Relaxed surfaces of Ti3AlN (Cmcm)

Miller indices refer to the conventional cell with roughly a = 3.1 Å, b = 10.7 Å, c = 8.4 Å. A slab's termination, or an adsorbate's site, needn't be the most stable one. Unless it was free, the lattice is the bulk crystal's, which may come from another functional.

A (001) slab (4 Al, 4 N and 12 Ti atoms), relaxed in r2SCAN with the first 7 atoms held:
20
Lattice="3.0574 0 0 1.5287 5.3685 0 0 0 29.7267" pbc="T T F"
Ti 1.529 1.343 13.366
N 0 0 13.663
Ti 3.057 4.025 13.96
Ti 3.057 0.387 15.767
Al 1.529 2.665 15.767
Ti 3.057 4.025 17.574
N 0 0 17.871
Al 1.529 2.655 7.204
Ti 3.057 0.364 7.491
Ti 3.057 3.992 9.133
N 1.529 5.36 9.491
Ti 1.529 1.347 9.746
Al 3.057 2.711 11.557
Ti 1.529 4.989 11.558
Ti 1.529 1.345 18.162
Al 3.057 2.688 19.981
Ti 1.529 4.988 19.973
Ti 1.529 1.298 21.758
N 1.529 5.337 22.168
Ti 3.057 4.015 22.29

A (130) slab (10 Al, 10 N and 30 Ti atoms), relaxed in r2SCAN:
50
Lattice="7.0607 0 0 0 8.4171 0 0 0 25.1357" pbc="T T F"
Al 2.006 6.313 7.356
Ti 7.016 4.496 7.751
Ti 4.755 6.313 7.809
Ti 7.016 8.13 7.751
N 5.069 0.032 7.861
N 5.069 4.177 7.861
Ti 3.113 0.285 8.251
Al 1.068 2.104 8.263
Ti 5.376 2.104 8.334
Ti 3.113 3.924 8.251
Al 0.095 6.313 9.672
Ti 5.126 4.511 10.004
Ti 2.84 6.313 9.99
Ti 5.126 8.115 10.004
N 3.082 0.015 10.256
N 3.082 4.194 10.256
Ti 3.435 2.104 10.449
Ti 1.062 0.331 10.475
Ti 1.062 3.877 10.475
Al 6.108 2.104 10.877
Al 5.13 6.313 12.032
Ti 3.102 4.49 12.268
Ti 0.818 6.313 12.309
Ti 3.102 8.135 12.268
N 1.103 0 12.568
N 1.103 4.209 12.568
Ti 1.388 2.104 12.827
Ti 6.165 0.282 12.868
Ti 6.165 3.927 12.868
Al 4.137 2.104 13.104
Al 3.158 6.313 14.258
Ti 1.145 4.54 14.661
Ti 5.832 6.313 14.687
Ti 1.145 8.086 14.661
N 6.185 4.223 14.88
N 6.185 8.402 14.88
Ti 4.141 0.302 15.132
Ti 6.427 2.104 15.146
Ti 4.141 3.906 15.132
Al 2.112 2.104 15.464
Ti 3.891 6.313 16.801
Ti 6.154 4.493 16.884
Al 1.138 6.313 16.872
Ti 6.154 8.132 16.884
Ti 4.512 2.104 17.326
N 4.198 4.24 17.275
N 4.198 8.385 17.275
Ti 2.251 0.287 17.384
Ti 2.251 3.921 17.384
Al 0.201 2.104 17.779

A (011) slab (8 Al, 8 N and 24 Ti atoms), relaxed in r2SCAN:
40
Lattice="3.0574 0 0 0 13.643 0 0 0 27.4713" pbc="T T F"
Ti 0 12.595 7.528
Ti 1.529 10.291 7.726
Ti 0 2.928 8.416
Al 1.529 0.777 8.748
N 1.529 4.226 8.736
Al 1.529 7.714 8.678
N 0 11.035 8.835
Ti 0 5.463 9.308
Ti 1.529 11.929 9.894
Ti 0 9.459 10.204
Ti 1.529 3.252 10.704
Ti 0 0.756 11.004
Ti 1.529 7.203 11.413
N 1.529 1.635 12.073
Al 0 5.044 12.061
N 0 8.432 12.065
Al 0 11.882 12.143
Ti 1.529 9.67 12.656
Ti 0 2.513 13.149
Ti 1.529 0.056 13.528
Ti 0 7.426 13.944
Ti 1.529 4.97 14.322
Ti 0 11.455 14.815
Al 1.529 9.243 15.328
Al 1.529 2.438 15.41
N 0 5.847 15.398
N 1.529 12.694 15.406
Ti 0 0.28 16.059
Ti 1.529 6.726 16.468
Ti 0 4.23 16.768
Ti 1.529 11.666 17.267
Ti 0 9.197 17.577
Ti 1.529 2.02 18.164
N 1.529 10.09 18.636
N 0 3.257 18.735
Al 0 6.705 18.723
Al 0 13.412 18.794
Ti 1.529 4.554 19.055
Ti 0 10.834 19.746
Ti 1.529 8.53 19.944

A (010) slab (6 Al, 6 N and 18 Ti atoms), relaxed in r2SCAN with the first 10 atoms held:
30
Lattice="3.0574 0 0 0 8.4171 0 0 0 29.484" pbc="T T F"
Al 1.529 6.313 12.719
Al 0 2.104 12.758
Ti 0 4.505 14.079
Ti 0 8.12 14.079
Ti 1.529 2.104 15.036
N 1.529 0 15.422
N 1.529 4.209 15.422
Ti 1.529 6.313 15.809
Ti 0 0.297 16.766
Ti 0 3.912 16.766
Al 0 6.313 7.301
Al 1.529 2.104 7.481
Ti 1.529 4.557 8.719
Ti 1.529 8.068 8.719
Ti 0 2.104 9.693
N 0 0 10.043
N 0 4.209 10.043
Ti 0 6.313 10.444
Ti 1.529 0.292 11.396
Ti 1.529 3.917 11.396
Al 1.529 2.104 18.095
Al 0 6.313 18.098
Ti 1.529 4.511 19.469
Ti 1.529 8.115 19.469
Ti 0 2.104 20.329
N 0 0.011 20.841
N 0 4.197 20.841
Ti 0 6.313 21.155
Ti 1.529 0.507 22.041
Ti 1.529 3.702 22.041

A (023) slab (10 Al, 10 N and 30 Ti atoms), relaxed in r2SCAN with the first 19 atoms held:
50
Lattice="3.0574 0 0 1.5287 18.1724 0 0 0 28.018" pbc="T T F"
Al 1.529 17.645 12.153
Ti 3.057 8.884 12.323
Ti 3.057 3.862 12.408
Ti 3.057 12.946 12.407
N 1.529 14.274 12.766
Ti 1.529 6.514 13.124
Ti 3.057 15.602 13.125
Ti 1.529 1.491 13.208
Al 1.529 10.903 13.378
N 3.057 7.567 14.009
Al 1.529 4.23 14.64
Ti 1.529 13.642 14.81
Ti 1.529 8.62 14.894
Ti 1.529 17.704 14.893
N 1.529 0.859 15.252
Ti 3.057 2.187 15.611
Ti 3.057 11.272 15.61
Ti 3.057 6.249 15.695
Al 3.057 15.661 15.865
Ti 1.529 17.528 7.518
Ti 3.057 3.513 7.653
N 1.529 4.874 7.754
Ti 3.057 6.105 8.225
Ti 3.057 15.291 8.152
Al 1.529 1.423 8.356
N 1.529 16.233 9.092
Al 3.057 12.942 9.607
Ti 1.529 4.165 9.865
Ti 3.057 17.327 9.944
Ti 1.529 8.18 9.989
N 3.057 9.526 10.234
Ti 3.057 1.76 10.611
Ti 1.529 10.833 10.611
Ti 1.529 14.951 10.747
Al 3.057 6.16 10.917
N 1.529 2.808 11.511
N 1.529 12.352 16.459
Al 3.057 9.033 17.173
Ti 1.529 0.166 17.272
Ti 1.529 4.294 17.43
Ti 3.057 13.385 17.42
N 3.057 5.611 17.789
Ti 1.529 6.945 17.881
Ti 1.529 11.097 18.053
Ti 1.529 15.952 18.075
Al 3.057 2.168 18.421
N 3.057 17.029 18.935
Al 1.529 13.576 19.728
Ti 1.529 17.97 19.865
Ti 3.057 15.708 20.51

A (131) slab (10 Al, 10 N and 30 Ti atoms), relaxed in r2SCAN with the first 20 atoms held:
50
Lattice="7.0607 0 0 1.9859 8.7322 0 0 0 25.46" pbc="T T F"
Ti 7.089 7.285 10.671
N 5.075 7.494 11.029
Ti 3.061 7.703 11.388
Ti 3.383 0.724 11.832
Ti 5.103 3.182 11.949
Al 6.108 0.639 12.137
N 3.089 2.819 12.15
Al 7.131 4.999 12.162
Ti 1.075 2.456 12.35
Ti 2.795 4.914 12.468
Ti 5.103 6.667 12.912
N 3.089 6.876 13.27
Ti 8.135 7.085 13.628
Ti 1.397 0.105 14.072
Ti 3.117 2.563 14.19
Al 4.122 0.02 14.378
N 1.103 2.2 14.39
Al 5.145 4.38 14.403
Ti 6.15 1.837 14.591
Ti 7.87 4.295 14.708
Ti 7.394 2.118 7.545
Al 3.043 1.884 7.578
N 7.025 4.111 7.606
Ti 1.982 4.378 7.609
Al 3.977 6.265 7.641
Ti 5.037 3.774 7.96
Ti 6.727 6.106 8.097
Ti 1.953 7.916 8.518
N 7.053 8.075 8.763
Ti 5.05 8.332 9.149
Ti 5.375 1.33 9.405
Ti 7.095 3.798 9.766
Al 1.029 1.242 9.913
N 5.058 3.431 9.941
Al 2.074 5.639 9.919
Ti 3.043 3.061 10.07
Ti 4.81 5.546 10.221
Ti 3.134 6.034 15.214
N 8.172 6.28 15.518
Ti 6.129 6.502 15.863
Ti 8.5 8.263 16.239
Ti 1.107 1.971 16.399
Al 4.131 8.189 16.641
Ti 4.242 1.222 16.737
N 6.208 1.552 16.73
Ti 5.894 3.628 16.77
Al 3.155 3.701 16.854
Ti 8.13 5.406 17.305
N 6.193 5.402 17.677
Ti 4.366 5.836 17.903
